Relaxed structures from a DFT study of the aqueous cleavage of the B-N bond of B(OH)2-NHBH2 (a cluster model of boron nitride) by HF2⁻; 3 further explicit waters

They can include metastable forms and fragments. Learned potentials proposed many of the starting structures.

The reactants' complex (2 B, 2 F, 12 H, 1 N and 5 O atoms, charge -1, singlet), relaxed in B3LYP-D4 in a continuum of water:
22
pbc="F F F"
B -2.078 2.125 -1.862
N -0.698 2.093 -1.615
B 0.023 1.488 -0.506
O -0.693 0.817 0.454
O 1.383 1.63 -0.5
F 0.727 -0.295 2.457
F 2.695 0.252 1.435
O 2.548 -2.062 -0.193
O 0.142 -2.674 1.16
O -1.859 -1.569 -0.472
H -2.846 1.612 -1.086
H -2.491 2.676 -2.857
H -0.095 2.547 -2.301
H -0.172 0.446 1.203
H 1.865 1.17 0.222
H 1.754 -0.026 1.986
H -0.599 -2.391 0.577
H 1.702 -2.367 0.204
H 2.74 -1.243 0.302
H 0.303 -1.891 1.727
H -1.589 -0.668 -0.19
H -2.765 -1.671 -0.143

The products' complex (2 B, 2 F, 12 H, 1 N and 5 O atoms, charge -1, singlet), relaxed in B3LYP-D4 in a continuum of water:
22
pbc="F F F"
B -2.523 2.126 0.271
N -1.184 2.432 0.455
B 1.816 0.506 -0.402
O 0.946 0.14 -1.511
O 1.123 0.484 0.852
F 2.366 1.817 -0.588
F 2.972 -0.397 -0.395
O 2.184 -2.988 0.355
O -0.303 -1.991 1.164
O -1.434 -1.081 -1.138
H -3.335 3.013 0.134
H -2.879 0.967 0.256
H -0.843 3.39 0.482
H 1.433 0.016 -2.338
H -0.924 -2.178 1.883
H -0.442 1.736 0.58
H 0.666 -0.363 1.016
H 1.292 -2.76 0.691
H -0.852 -1.756 0.373
H -2.04 -0.372 -0.868
H -0.578 -0.615 -1.333
H 2.536 -2.126 0.061

An intermediate (2 B, 2 F, 12 H, 1 N and 5 O atoms, charge -1, singlet), relaxed in B3LYP-D4 in a continuum of water:
22
pbc="F F F"
B -2.588 -1.472 1.324
N -1.98 -1.182 0.113
B -0.566 -0.715 -0.176
O 0.198 -0.381 1.014
O -0.606 0.432 -1.117
F 0.155 -1.788 -0.896
F -1.57 2.439 -0.261
O 1.985 1.411 -1.461
O 1.023 2.221 1.104
O 2.838 -1.23 -1.158
H -1.975 -1.335 2.364
H -3.733 -1.868 1.364
H -2.538 -1.327 -0.728
H -0.201 -0.763 1.809
H 0.302 0.724 -1.37
H -1.173 1.54 -0.637
H 2.417 0.539 -1.313
H 1.839 1.781 -0.563
H 0.748 1.272 1.171
H 0.219 2.646 0.755
H 3.292 -1.424 -0.323
H 1.913 -1.521 -1.015

An intermediate (2 B, 2 F, 12 H, 1 N and 5 O atoms, charge -1, singlet), relaxed in B3LYP-D4 in a continuum of water:
22
pbc="F F F"
B -1.529 1.518 -1.666
N -0.435 0.957 -0.882
B -0.806 1.265 0.775
O -1.634 0.201 1.263
O 0.4 1.446 1.475
F -1.526 2.503 0.691
F 0.126 -1.674 -1.323
O 2.604 -1.059 -0.99
O -0.423 -2.306 1.142
O 1.912 -0.876 1.715
H -2.56 0.9 -1.716
H -1.39 2.576 -2.219
H -0.306 -0.081 -0.988
H -2.487 0.144 0.81
H 0.923 0.618 1.594
H 1.648 -1.3 -1.181
H 2.732 -0.193 -1.404
H 2.291 -0.894 0.806
H -0.212 -2.18 0.175
H -0.935 -1.49 1.334
H 1.14 -1.486 1.643
H 0.466 1.41 -1.053
